Relaxed crystal structures

CdZnSeS (P2221), relaxed in r2SCAN:
{"group": "P222_1", "cell": {"a": 5.727, "b": 5.833, "c": 5.722}, "sites": [["Zn", "2a", 0.2355, 0, 0], ["Cd", "2b", 0.761, 0.5, 0], ["S", "2c", 0, 0.2247, 0.25], ["Se", "2d", 0.5, 0.7742, 0.25]]}

CdZnSeS (P222), relaxed in r2SCAN:
{"group": "P222", "cell": {"a": 11.434, "b": 5.836, "c": 5.73}, "sites": [["Zn", "1a", 0, 0, 0], ["Zn", "2j", 0.2352, 0, 0.5], ["Zn", "1b", 0.5, 0, 0], ["Cd", "1g", 0, 0.5, 0.5], ["Cd", "2k", 0.2383, 0.5, 0], ["Cd", "1h", 0.5, 0.5, 0.5], ["S", "4u", 0.1183, 0.2252, 0.2492], ["Se", "4u", 0.3684, 0.2255, 0.749]]}

Cd4Se3S5 (R3), relaxed in r2SCAN:
{"group": "R3", "cell": {"a": 9.14, "c": 11.239}, "sites": [["Cd", "3a", 0, 0, 0.9892], ["Cd", "9b", 0.1764, 0.8424, 0.336], ["S", "3a", 0, 0, 0.4096], ["S", "3a", 0, 0, 0.5954], ["S", "9b", 0.8988, 0.2968, 0.1987], ["Se", "9b", 0.7652, 0.031, 0.1335]]}

CdSeS (Pca21), relaxed in r2SCAN:
{"group": "Pca2_1", "cell": {"a": 6.504, "b": 6.526, "c": 6.506}, "sites": [["Cd", "4a", 0.9925, 0.7643, 0.005], ["S", "4a", 0.4015, 0.1506, 0.4028], ["Se", "4a", 0.5994, 0.3483, 0.6009]]}

CdSeS (Pmn21), relaxed in r2SCAN:
{"group": "Pmn2_1", "cell": {"a": 4.162, "b": 5.235, "c": 6.502}, "sites": [["Cd", "2a", 0, 0.7677, 0.004], ["S", "2a", 0, 0.9236, 0.4023], ["Se", "2a", 0, 0.577, 0.6027]]}

Cd7ZnSe8S8 (R3), relaxed in r2SCAN:
{"group": "R3", "cell": {"a": 9.161, "c": 22.328}, "sites": [["Zn", "3a", 0, 0, 0.9932], ["Cd", "3a", 0, 0, 0.494], ["Cd", "9b", 0.8271, 0.1536, 0.1685], ["Cd", "9b", 0.8265, 0.1529, 0.6687], ["S", "3a", 0, 0, 0.2019], ["S", "3a", 0, 0, 0.7011], ["Se", "3a", 0, 0, 0.3017], ["Se", "3a", 0, 0, 0.8008], ["S", "9b", 0.102, 0.7066, 0.0998], ["S", "9b", 0.1145, 0.7048, 0.6029], ["Se", "9b", 0.2235, 0.9685, 0.0631], ["Se", "9b", 0.2342, 0.9669, 0.5663]]}

Cd15ZnSe15S17 (R3), relaxed in r2SCAN:
{"group": "R3", "cell": {"a": 18.34, "c": 11.212}, "sites": [["Zn", "3a", 0, 0, 0.9847], ["S", "3a", 0, 0, 0.4104], ["S", "3a", 0, 0, 0.5966], ["Cd", "9b", 0.4999, -0.0001, 0.9891], ["S", "9b", 0.4991, -0.0018, 0.4028], ["Se", "9b", 0.5002, -0.0002, 0.6017], ["Cd", "9b", 0.9139, 0.0766, 0.335], ["Cd", "9b", 0.4153, 0.0784, 0.3392], ["Cd", "9b", 0.9121, 0.5742, 0.3361], ["Cd", "9b", 0.4106, 0.5791, 0.3369], ["S", "9b", 0.0509, 0.3523, 0.2005], ["S", "9b", 0.5576, 0.3519, 0.2046], ["S", "9b", 0.0508, 0.8533, 0.1977], ["S", "9b", 0.5506, 0.852, 0.1998], ["Se", "9b", 0.1175, 0.4844, 0.1324], ["Se", "9b", 0.6181, 0.4831, 0.1334], ["Se", "9b", 0.1112, 0.9846, 0.1269], ["Se", "9b", 0.6167, 0.9843, 0.1324]]}

Cd15ZnSe16S16 (R3), relaxed in r2SCAN:
{"group": "R3", "cell": {"a": 18.373, "c": 11.225}, "sites": [["Zn", "3a", 0, 0, 0.9863], ["S", "3a", 0, 0, 0.4033], ["Se", "3a", 0, 0, 0.602], ["Cd", "9b", 0.4999, 0.9999, 0.9889], ["S", "9b", 0.4997, 0.9996, 0.4036], ["Se", "9b", 0.5006, 1.0003, 0.6023], ["Cd", "9b", 0.914, 0.0767, 0.3348], ["Cd", "9b", 0.4147, 0.0785, 0.3386], ["Cd", "9b", 0.9119, 0.5744, 0.3361], ["Cd", "9b", 0.4125, 0.5763, 0.3394], ["S", "9b", 0.0509, 0.3521, 0.2001], ["S", "9b", 0.5577, 0.3524, 0.2058], ["S", "9b", 0.0509, 0.8533, 0.1977], ["S", "9b", 0.5509, 0.8528, 0.1998], ["Se", "9b", 0.1171, 0.4841, 0.1325], ["Se", "9b", 0.6176, 0.4833, 0.1343], ["Se", "9b", 0.1114, 0.9843, 0.1264], ["Se", "9b", 0.6172, 0.9848, 0.1321]]}

Cd15ZnSe16S16 (P1), relaxed in r2SCAN:
{"group": "P1", "cell": {"a": 11.253, "b": 11.239, "c": 11.251, "alpha": 109.58, "beta": 109.45, "gamma": 109.6}, "sites": [["Zn", "1a", 0.8885, 0.9979, 0.8805], ["Cd", "1a", 0.8846, 0.4979, 0.3782], ["Cd", "1a", 0.386, 0.9987, 0.3794], ["Cd", "1a", 0.3849, 0.4985, 0.8785], ["Cd", "1a", 0.3677, 0.255, 0.1199], ["Cd", "1a", 0.3734, 0.7582, 0.6249], ["Cd", "1a", 0.8688, 0.2535, 0.6229], ["Cd", "1a", 0.8725, 0.7586, 0.1214], ["Cd", "1a", 0.1191, 0.2466, 0.3614], ["Cd", "1a", 0.1179, 0.75, 0.8626], ["Cd", "1a", 0.6231, 0.2484, 0.8664], ["Cd", "1a", 0.6222, 0.7515, 0.367], ["Cd", "1a", 0.131, 0.5031, 0.1342], ["Cd", "1a", 0.1331, 0.0077, 0.6378], ["Cd", "1a", 0.6361, 0.5089, 0.6375], ["Cd", "1a", 0.6346, 0.0038, 0.1326], ["S", "1a", 0.276, 0.4016, 0.2757], ["S", "1a", 0.2766, 0.9022, 0.7755], ["S", "1a", 0.7757, 0.4021, 0.7757], ["S", "1a", 0.7767, 0.9014, 0.2758], ["S", "1a", 0.8768, 0.7636, 0.7309], ["S", "1a", 0.8762, 0.2488, 0.2218], ["S", "1a", 0.3772, 0.7506, 0.2243], ["S", "1a", 0.3769, 0.2509, 0.7253], ["S", "1a", 0.1133, 0.1447, 0.8748], ["S", "1a", 0.1256, 0.6516, 0.3748], ["S", "1a", 0.6256, 0.1507, 0.3748], ["S", "1a", 0.6277, 0.654, 0.8757], ["S", "1a", 0.0201, -0.0003, 0.1107], ["S", "1a", 0.0255, 0.5002, 0.6242], ["S", "1a", 0.5292, 0.0007, 0.6261], ["S", "1a", 0.5265, 0.4997, 0.1243], ["Se", "1a", 0.475, 0.6008, 0.4746], ["Se", "1a", 0.4747, 0.1011, 0.9753], ["Se", "1a", 0.9755, 0.6004, 0.9744], ["Se", "1a", 0.9754, 0.1015, 0.4739], ["Se", "1a", 0.8747, 0.2375, 0.0191], ["Se", "1a", 0.8758, 0.7522, 0.5284], ["Se", "1a", 0.3747, 0.2497, 0.5256], ["Se", "1a", 0.3748, 0.7489, 0.0245], ["Se", "1a", 0.6399, 0.8568, 0.8764], ["Se", "1a", 0.6271, 0.3508, 0.3773], ["Se", "1a", 0.1278, 0.8517, 0.3766], ["Se", "1a", 0.1248, 0.3476, 0.876], ["Se", "1a", 0.731, 0.0013, 0.6363], ["Se", "1a", 0.7263, 0.502, 0.1265], ["Se", "1a", 0.223, 0.0009, 0.1235], ["Se", "1a", 0.2252, 0.5021, 0.6259]]}
